Relaxed crystal structures

CsCuHfTeS2 (Cmcm), relaxed in r2SCAN+rVV10:
{"group": "Cmcm", "cell": {"a": 3.821, "b": 16.536, "c": 10.338}, "sites": [["Cs", "4c", 0, 0.7743, 0.25], ["Hf", "4a", 0, 0, 0], ["Cu", "4c", 0, 0.4748, 0.25], ["Te", "4c", 0, 0.0802, 0.25], ["S", "8f", 0, 0.4031, 0.0627]]}

CsLiHfTeS2 (Cmcm), no spin, relaxed in r2SCAN+rVV10:
{"group": "Cmcm", "cell": {"a": 3.853, "b": 16.133, "c": 10.699}, "sites": [["Cs", "4c", 0, 0.7664, 0.25], ["Hf", "4a", 0, 0, 0], ["Li", "4c", 0, 0.4626, 0.25], ["Te", "4c", 0, 0.0716, 0.25], ["S", "8f", 0, 0.3997, 0.0534]]}

CsTaW3Te2S6 (P-6m2), relaxed in r2SCAN+rVV10:
{"group": "P-6m2", "cell": {"a": 6.594, "c": 8.887}, "sites": [["Cs", "1b", 0, 0, 0.5], ["Ta", "1a", 0, 0, 0], ["W", "3j", 0.4941, 0.5059, 0], ["Te", "2i", "2/3", "1/3", 0.2092], ["S", "6n", 0.1688, 0.8312, 0.1735]]}

CsTaW3S8 (P-6m2), relaxed in r2SCAN+rVV10:
{"group": "P-6m2", "cell": {"a": 6.429, "c": 8.965}, "sites": [["Cs", "1b", 0, 0, 0.5], ["Ta", "1a", 0, 0, 0], ["W", "3j", 0.5009, 0.4991, 0], ["S", "2i", "2/3", "1/3", 0.173], ["S", "6n", 0.1696, 0.8304, 0.174]]}

CsTaW3Te2S6 (P63/mmc), relaxed in r2SCAN+rVV10:
{"group": "P6_3/mmc", "cell": {"a": 6.594, "c": 17.742}, "sites": [["Cs", "2a", 0, 0, 0], ["Ta", "2b", 0, 0, 0.25], ["W", "6h", 0.4941, 0.5059, 0.25], ["Te", "4f", "2/3", "1/3", 0.3549], ["S", "12k", 0.1688, 0.8312, 0.3369]]}

CsPt3IrTe2S6 (P-3m1), relaxed in r2SCAN+rVV10:
{"group": "P-3m1", "cell": {"a": 7.254, "c": 7.884}, "sites": [["Cs", "1b", 0, 0, 0.5], ["Ir", "1a", 0, 0, 0], ["Pt", "3e", 0.5, 0, 0], ["Te", "2d", "2/3", "1/3", 0.2114], ["S", "6i", 0.168, 0.832, 0.146]]}

CsPt5IrTe2S10 (P2/m), relaxed in r2SCAN+rVV10:
{"group": "P2/m", "cell": {"a": 6.23, "b": 10.813, "c": 8.057, "beta": 88.99}, "sites": [["Cs", "1c", 0, 0, 0.5], ["Ir", "1a", 0, 0, 0], ["Pt", "1e", 0.5, 0.5, 0], ["Pt", "2i", 0, 0.3249, 0], ["Pt", "2j", 0.5, 0.1658, 0], ["Te", "2n", 0.8383, 0.5, 0.1947], ["S", "2m", 0.3295, 0, 0.1473], ["S", "4o", 0.3282, 0.3319, 0.1463], ["S", "4o", 0.8273, 0.1612, 0.1537]]}

CsScHf3Te2S6 (P-3m1), relaxed in r2SCAN+rVV10:
{"group": "P-3m1", "cell": {"a": 7.475, "c": 8.264}, "sites": [["Cs", "1b", 0, 0, 0.5], ["Sc", "1a", 0, 0, 0], ["Hf", "3e", 0.5, 0, 0], ["Te", "2d", "2/3", "1/3", 0.2334], ["S", "6i", 0.1709, 0.8291, 0.1653]]}
